Relaxed surfaces of In7Lu27ZrN35 (R3)

Miller indices refer to the conventional cell with roughly a = 8.8 Å, c = 40.8 Å. A slab's termination, or an adsorbate's site, needn't be the most stable one. Unless it was free, the lattice is the bulk crystal's, which may come from another functional.

A (10-14) slab (14 In, 54 Lu, 70 N and 2 Zr atoms), relaxed in r2SCAN with the first 55 atoms held:
140
Lattice="8.8408 0 0 0 16.996 0 0 0 28.0134" pbc="T T F"
N 5.639 13.019 11.64
Lu 5.681 4.583 11.659
Lu 6.329 1.312 11.825
N 6.27 9.856 11.805
N 6.968 6.528 12.012
Lu 6.951 15.057 11.993
N 7.574 3.278 12.152
Lu 7.578 11.773 12.178
Lu 8.199 8.502 12.357
N 8.193 16.986 12.367
N 0 13.741 12.525
Lu 0 5.202 12.555
In 0.642 1.973 12.7
N 0.594 10.479 12.694
N 1.25 7.176 12.875
Lu 1.261 15.711 12.863
N 1.913 3.951 13.047
Lu 1.895 12.431 13.054
N 2.539 0.649 13.237
In 2.51 9.159 13.235
Lu 3.152 5.902 13.407
N 3.15 14.394 13.402
N 3.805 11.139 13.514
Lu 3.785 2.637 13.588
N 4.42 7.872 13.741
Lu 4.42 16.351 13.756
N 5.039 4.606 13.905
Lu 5.057 13.084 13.932
N 5.675 1.302 14.105
In 5.695 9.821 14.117
Lu 6.311 6.549 14.269
N 6.318 15.047 14.272
In 6.94 3.282 14.443
N 6.964 11.813 14.47
Lu 7.575 0.034 14.617
N 7.608 8.495 14.627
N 8.194 5.269 14.802
Lu 8.208 13.744 14.802
N 0 1.996 14.964
Lu 0 10.48 14.975
Lu 0.637 7.208 15.152
N 0.613 15.713 15.225
In 1.258 3.95 15.332
N 1.282 12.431 15.293
Lu 1.894 0.687 15.487
N 1.89 9.179 15.537
N 2.526 5.934 15.673
Lu 2.525 14.394 15.676
Lu 3.162 11.124 15.847
N 3.166 2.609 15.854
Lu 3.798 7.869 16.025
N 3.792 16.368 16.031
In 4.42 4.605 16.196
N 4.42 13.087 16.208
Lu 5.049 1.348 16.368
N 0.46 3.529 7.685
In 1.545 5.268 8.041
Lu 2.06 2.171 8.097
In 2.693 15.695 8.229
N 2.709 7.096 8.393
N 3.356 3.845 8.62
Lu 3.397 12.491 8.585
N 3.853 0.614 8.697
Lu 3.868 8.938 8.73
Lu 4.469 5.777 8.909
N 4.479 14.292 8.909
Lu 5.116 2.554 9.09
N 5.691 7.87 9.228
N 4.995 11.135 9.157
In 5.706 16.363 9.28
N 6.319 4.601 9.466
Lu 6.361 13.105 9.452
N 6.968 1.254 9.569
Lu 8.225 3.309 9.592
Lu 6.929 9.789 9.621
Lu 7.521 6.535 9.805
N 7.561 15.009 9.767
N 8.175 11.789 9.968
In 8.763 0.022 10.14
N 1.308 1.926 10.223
N 8.749 8.562 10.171
Lu 0.562 13.798 10.246
N 0.615 5.297 10.277
Lu 1.816 7.198 10.533
Lu 1.144 10.454 10.464
N 2.57 12.386 10.643
N 1.885 15.659 10.645
Lu 2.501 3.92 10.804
N 3.154 9.249 10.819
Lu 3.119 0.637 10.906
N 3.769 5.843 11.088
Lu 3.778 14.441 11.134
N 4.437 2.569 11.266
Zr 4.415 11.064 11.328
In 5.041 7.777 11.506
N 5.038 16.306 11.508
N 5.045 9.871 16.394
N 5.739 6.623 16.452
Lu 5.702 15.067 16.536
N 6.35 3.272 16.729
Lu 6.356 11.801 16.773
Lu 6.978 8.476 16.921
N 6.949 16.972 16.875
N 7.601 13.79 17.007
Lu 7.653 5.27 17.104
Lu 8.227 2.027 17.238
N 8.205 10.553 17.295
N 8.83 7.244 17.417
In 0.767 12.397 17.521
N 0.627 3.914 17.613
Zr 0.048 15.625 17.564
N 1.162 0.488 17.832
N 1.882 14.404 17.853
Lu 1.279 9.186 18.021
N 2.633 11.184 18.045
Lu 1.994 5.933 18.168
N 3.261 7.919 18.206
Lu 3.204 16.383 18.23
Lu 2.564 2.666 18.367
N 3.846 4.588 18.37
Lu 3.779 13.101 18.444
N 4.418 1.271 18.519
Lu 4.391 9.762 18.612
In 5.09 6.544 18.721
N 4.946 15.09 18.705
Lu 5.706 3.363 18.927
N 5.743 11.936 19.007
Lu 6.225 0.058 19.079
N 6.255 8.619 19.084
In 6.761 13.909 19.238
N 6.868 5.257 19.254
N 7.461 1.908 19.407
Lu 7.456 10.353 19.517
N 8.021 15.686 19.526
Lu 8.22 7.208 19.753
Lu 0.026 3.946 19.901
N 0.273 9.191 19.896
Lu 0.344 0.717 20.009
N 0.942 5.83 20.025
N 1.502 2.394 20.221

A (10-14) slab (14 In, 54 Lu, 70 N and 2 Zr atoms), relaxed in r2SCAN with the first 51 atoms held:
140
Lattice="8.8408 0 0 0 16.996 0 0 0 27.3104" pbc="T T F"
Lu 6.943 7.121 11.471
N 7.009 15.582 11.485
Lu 7.568 3.851 11.639
N 7.607 12.415 11.647
Lu 8.213 0.605 11.812
N 8.184 9.062 11.816
N 0 5.805 12.009
Zr 0 14.317 11.998
N 0.627 2.544 12.193
In 0.637 11.033 12.165
N 1.219 16.219 12.334
Lu 1.261 7.783 12.353
Lu 1.908 4.512 12.52
N 1.85 13.055 12.499
Lu 2.531 1.261 12.687
N 2.547 9.728 12.707
N 3.153 6.478 12.846
Lu 3.158 14.973 12.873
N 3.773 3.189 13.061
Lu 3.778 11.702 13.051
Lu 4.42 8.402 13.249
N 4.42 16.941 13.219
In 5.063 5.173 13.394
N 5.015 13.679 13.389
Lu 5.682 1.915 13.557
N 5.671 10.376 13.569
N 6.334 7.151 13.741
Lu 6.315 15.631 13.748
N 6.959 3.849 13.931
In 6.93 12.359 13.929
N 7.571 0.598 14.096
Lu 7.573 9.102 14.101
N 8.225 14.339 14.208
Lu 8.205 5.837 14.282
N 0 11.072 14.436
Lu 0 2.555 14.45
N 0.618 7.806 14.6
Lu 0.637 16.284 14.626
N 1.255 4.502 14.799
In 1.274 13.021 14.811
N 1.898 1.251 14.966
Lu 1.89 9.749 14.963
In 2.52 6.482 15.137
N 2.544 15.013 15.164
Lu 3.155 3.234 15.311
N 3.188 11.695 15.321
N 3.774 8.469 15.496
Lu 3.788 16.944 15.496
N 4.42 5.196 15.658
Lu 4.42 13.68 15.669
Lu 5.057 10.408 15.846
Lu 2.315 11.074 7.626
N 2.245 2.717 7.707
In 2.725 7.787 7.742
N 2.821 16.297 7.989
Lu 3.765 1.204 8.136
Lu 3.365 4.429 8.071
N 3.366 12.806 8.072
N 3.897 9.746 8.201
Lu 4.376 14.928 8.302
N 4.507 6.504 8.378
N 5.124 3.229 8.573
Lu 5.195 11.697 8.595
In 5.737 8.424 8.803
N 5.698 16.875 8.755
Lu 6.366 5.151 8.902
N 6.376 13.622 8.928
In 6.868 1.855 9.12
N 7.009 10.387 9.143
Lu 7.522 15.643 9.218
N 7.611 7.115 9.289
N 8.168 3.916 9.428
In 1.106 2.503 9.501
Lu 8.788 9.041 9.543
Lu 8.182 12.385 9.468
N 8.725 0.583 9.573
N 1.311 11.023 9.569
Lu 0.591 5.79 9.761
N 0.524 14.275 9.928
Lu 1.811 16.318 9.884
N 2.54 4.643 10.182
N 1.878 7.81 10.159
Lu 2.497 13.061 10.151
N 3.172 1.204 10.413
Lu 3.161 9.711 10.422
Lu 3.79 6.49 10.589
N 3.802 14.92 10.568
In 4.358 3.167 10.769
N 4.455 11.68 10.801
Lu 4.997 16.955 10.913
N 5.04 8.452 11.026
N 5.72 5.21 11.092
Lu 5.648 13.687 11.133
Lu 6.309 10.395 11.339
N 6.301 1.888 11.372
N 5.06 1.928 15.919
N 5.733 15.623 15.95
In 5.682 7.153 16.01
Lu 6.373 3.87 16.156
N 6.304 12.362 16.234
Lu 7.032 0.589 16.397
N 6.934 9.13 16.38
N 7.565 5.834 16.529
Lu 7.618 14.351 16.536
Lu 8.243 11.076 16.75
N 8.213 2.623 16.761
In 8.828 7.815 16.892
N 8.83 16.274 16.912
Lu 0.69 4.471 17.16
N 1.285 9.76 17.191
N 0.609 12.97 17.215
Lu 1.351 1.251 17.461
N 2.675 3.215 17.504
Lu 2.583 11.719 17.551
N 3.291 0.029 17.726
N 1.897 6.484 17.716
Lu 3.205 8.471 17.733
Lu 1.965 15.003 17.718
Lu 3.833 5.154 17.836
N 3.796 13.593 17.856
Zr 4.525 1.912 17.984
N 4.421 10.382 18.025
In 5.095 15.657 18.173
N 5.006 7.17 18.252
N 5.612 3.856 18.351
Lu 5.63 12.386 18.409
N 6.215 0.712 18.543
Lu 6.306 9.11 18.572
Lu 6.825 5.838 18.672
N 6.854 14.296 18.746
N 7.487 11.05 18.926
Lu 7.624 2.623 19.012
N 8.109 7.782 19.119
N 8.64 4.744 19.236
Lu 8.184 16.331 19.213
N 0.294 1.225 19.333
Lu 8.614 13.118 19.334
In 0.448 9.769 19.571
N 0.87 14.856 19.582
Lu 0.872 6.468 19.653

A (10-11) slab (14 In, 54 Lu, 70 N and 2 Zr atoms), relaxed in r2SCAN with the first 60 atoms held:
140
Lattice="8.8408 0 0 -4.4204 13.8263 0 0 0 30.1639" pbc="T T F"
In 0.642 0.609 11.909
N 7.574 2.022 11.996
Lu 5.681 3.411 12.131
N 3.763 4.795 12.216
Lu 1.9 6.213 12.351
N 0 7.608 12.451
Lu -1.896 9.016 12.552
N 5.033 10.397 12.732
Lu 3.155 11.848 12.77
N 1.255 13.211 12.872
Lu 3.785 0.811 12.999
N 1.913 2.228 13.096
Lu 0 3.569 13.209
N 6.968 4.998 13.31
In 5.057 6.408 13.402
N 3.186 7.876 13.549
Lu 1.259 9.219 13.636
N -0.628 10.629 13.744
Lu -2.527 12.049 13.839
N 4.42 13.453 13.95
In 6.94 1.011 14.052
N 5.039 2.436 14.156
Lu 3.152 3.819 14.283
N 1.25 5.197 14.37
Lu -0.642 6.615 14.493
N -2.571 8.073 14.597
Zr 4.42 9.426 14.706
N 2.589 10.787 14.806
Lu 0.628 12.251 14.921
N -1.255 13.609 15.019
In 1.258 1.216 15.145
N -0.646 2.634 15.253
Lu 6.311 4.018 15.342
N 4.42 5.437 15.455
In 2.51 6.815 15.571
N 0.594 8.238 15.67
Lu -1.262 9.627 15.78
N -3.202 10.983 15.85
Lu 3.792 12.453 15.993
N 1.902 13.816 16.121
In 4.42 1.421 16.209
N 2.526 2.844 16.329
Lu 0.637 4.217 16.425
N -1.233 5.604 16.525
In 5.695 7.019 16.655
N 3.805 8.467 16.697
Lu 1.895 9.829 16.857
N 0 11.239 16.962
Lu -1.89 12.654 17.068
N 0.627 0.196 17.194
Lu 7.568 1.614 17.275
N 5.697 3.042 17.381
Lu 3.798 4.423 17.501
N 1.89 5.814 17.643
Lu 0 7.229 17.715
N -1.876 8.648 17.853
Lu 5.057 10.026 17.933
N 3.15 11.435 18.038
Lu 1.261 12.855 18.138
N 3.773 0.391 18.257
In 5.574 0.077 7.361
N 3.767 1.48 7.822
Lu 2.04 2.834 7.877
N 0.056 4.273 8.02
In -1.787 5.604 8.181
N 5.119 6.93 8.219
Lu 3.239 8.342 8.329
N 1.35 9.735 8.496
Lu -0.479 11.148 8.494
N -2.52 12.486 8.664
In 0.089 0.035 8.806
N 6.989 1.362 8.825
Lu 5.089 2.744 8.944
N 3.173 4.142 9.102
In 1.222 5.621 9.253
N -0.681 7.054 9.375
Lu -2.542 8.36 9.399
N 4.355 9.737 9.526
Lu 3.148 0.253 9.601
Lu 2.52 11.188 9.597
N 1.291 1.733 9.715
N 0.587 12.591 9.687
Lu -0.642 3.028 9.827
Lu 4.41 5.758 10.015
N 6.306 4.414 10.101
N 2.55 7.247 10.187
Lu 0.609 8.618 10.267
N -1.256 10.086 10.389
Lu -3.162 11.441 10.473
N 3.781 12.811 10.727
Lu 6.332 0.394 10.801
N 4.465 1.809 10.935
Lu 2.52 3.219 11.073
N 0.638 4.615 11.243
Lu -1.264 6 11.296
N 5.705 7.463 11.36
Lu 3.796 8.81 11.506
N 1.912 10.264 11.605
Lu -0.023 11.659 11.693
N -1.903 13.035 11.825
Lu 1.893 1.817 18.366
N 0.014 3.193 18.413
Lu 6.987 4.569 18.562
N 5.062 5.995 18.682
Lu 3.173 7.406 18.727
N 1.283 8.821 18.781
Lu -0.633 10.221 18.925
N -2.552 11.592 19.057
Lu 4.377 13.059 19.221
N 6.897 0.578 19.356
In 5.073 2.059 19.5
N 3.153 3.454 19.505
Lu 1.313 4.819 19.78
N -0.604 6.23 19.897
Lu 6.336 7.627 20.01
N 4.408 8.974 20.077
Lu 2.553 10.473 20.228
N 0.596 11.735 20.331
N 1.247 0.726 20.448
Lu -1.25 13.276 20.412
N 6.424 3.771 20.58
Lu -0.645 2.198 20.742
Lu 4.504 5.011 20.656
N 2.652 6.45 20.713
In 0.744 7.843 20.787
N -1.252 9.337 20.927
Lu -3.143 10.679 21.035
N 3.883 12.012 21.176
N 4.285 1.138 21.355
In 2.454 2.403 21.441
Lu 1.807 13.699 21.441
N 0.646 3.793 21.615
Lu -1.325 5.151 21.755
N 5.609 6.538 21.794
Lu 3.683 7.846 21.907
N 1.747 9.322 22.016
Zr -0.148 10.631 21.991
N -1.779 11.956 22.194
N 7.749 0.889 22.399
Lu -3.875 13.462 22.368

A (01-15) slab (14 In, 54 Lu, 70 N and 2 Zr atoms), relaxed in r2SCAN with the first 55 atoms held:
140
Lattice="8.8408 0 0 4.4204 18.641 0 0 0 26.4027" pbc="T T F"
N 5.639 0.697 11.151
N 1.255 4.416 11.193
N 5.697 8.174 11.224
N 10.091 11.878 11.187
N 5.703 15.639 11.198
Lu 0.628 2.195 11.626
In 5.063 5.915 11.613
Lu 9.478 9.64 11.609
In 5.057 13.374 11.594
Lu 9.477 17.092 11.608
N 4.42 3.689 12.024
N 8.841 7.389 11.997
N 4.42 11.143 12.022
N 8.841 14.85 12.002
N 4.42 18.591 12.014
Lu 3.792 1.449 12.423
Lu 8.205 5.155 12.419
Lu 3.798 8.893 12.41
Lu 8.199 12.615 12.405
Lu 12.629 16.347 12.407
N 7.586 2.918 12.781
N 3.153 6.679 12.805
N 7.608 10.378 12.787
N 7.571 17.838 12.807
N 12.027 14.122 12.866
Lu 6.951 0.7 13.219
In 2.52 4.423 13.201
Lu 6.943 8.145 13.201
In 11.35 11.863 13.202
Lu 6.945 15.599 13.198
N 1.902 2.15 13.598
N 6.334 5.913 13.621
N 10.73 9.599 13.617
N 6.27 13.391 13.643
N 10.739 17.094 13.6
In 5.679 3.662 14.012
Lu 10.102 7.39 14.006
In 5.695 11.108 14.006
Lu 10.1 14.844 14.002
Lu 5.682 18.595 14.012
N 5.048 1.406 14.398
N 9.459 5.18 14.413
N 5.043 8.857 14.403
N 9.435 12.622 14.41
N 5.033 16.269 14.419
In 8.841 2.923 14.806
Lu 4.42 6.613 14.769
Lu 8.841 10.376 14.802
Zr 4.42 14.102 14.8
Lu 8.841 17.826 14.796
N 8.193 0.662 15.183
N 3.774 4.411 15.22
N 8.184 8.138 15.173
N 3.805 11.928 15.201
N 8.213 15.588 15.204
In 6.741 17.032 7.532
Lu 2.297 5.719 7.707
Lu 11.108 13.142 7.691
N 1.698 3.749 8.118
N 10.558 11.17 8.094
N 6.053 7.17 8.161
N 6.156 14.831 8.166
N 10.492 18.368 8.244
Lu 1.181 1.494 8.456
Lu 5.534 5.145 8.543
Lu 5.61 12.705 8.531
In 10.001 9.01 8.599
In 9.99 16.371 8.604
N 9.581 6.752 8.745
N 9.574 14.108 8.786
N 5.063 10.608 8.926
N 5.048 17.871 8.913
N 5.002 2.827 9.023
In 4.679 8.439 9.07
Zr 4.617 0.765 9.203
Lu 8.85 4.348 9.349
Lu 8.836 11.804 9.347
Lu 4.496 15.706 9.269
N 3.609 5.754 9.408
N 3.665 13.376 9.355
N 8.343 2.188 9.665
N 8.246 9.684 9.728
N 8.187 17.072 9.723
Lu 7.53 7.436 9.772
Lu 3.189 11.063 9.95
Lu 7.585 14.9 9.884
Lu 12.026 18.598 9.87
Lu 3.151 3.598 9.982
N 2.52 1.399 10.256
N 6.92 5.141 10.28
N 6.931 12.635 10.325
N 2.569 8.899 10.382
N 11.395 16.29 10.481
Lu 6.318 2.917 10.792
Lu 1.944 6.658 10.816
Lu 6.317 10.364 10.776
Lu 10.768 14.119 10.837
Lu 6.348 17.875 10.776
Lu 3.147 9.606 15.609
Lu 11.987 17.085 15.636
Lu 3.126 2.218 15.665
Lu 7.53 5.852 15.7
Lu 7.57 13.403 15.674
N 11.489 14.828 15.989
N 6.959 3.663 16.136
N 2.531 7.436 16.054
N 7.016 11.131 16.114
N 6.949 18.588 16.055
Lu 6.32 1.48 16.439
Lu 10.711 12.707 16.421
Lu 1.918 5.165 16.557
Lu 6.428 8.835 16.594
N 5.515 14.073 16.638
Lu 6.307 16.393 16.608
N 1.204 2.916 16.676
N 5.601 6.675 16.687
N 10.104 17.843 16.792
N 10.246 10.56 16.89
Lu 5.039 11.858 17.025
In 0.644 0.726 17.064
Lu 4.905 4.323 17.234
In 9.28 7.809 17.319
Lu 9.296 15.556 17.304
N 4.471 2.105 17.388
N 8.874 13.334 17.412
N 8.825 5.667 17.489
N 4.321 9.704 17.595
N 4.319 16.936 17.561
Lu 8.391 3.559 17.883
Lu 3.943 7.332 17.872
Lu 8.351 11.165 17.888
Lu 3.901 14.727 17.9
Lu 8.331 18.623 17.931
N 3.341 5.387 18.191
N 7.909 9.095 18.232
N 7.721 16.602 18.18
N 7.814 1.373 18.278
N 3.347 12.576 18.255
Lu 2.727 10.619 18.641
In 11.6 17.999 18.678
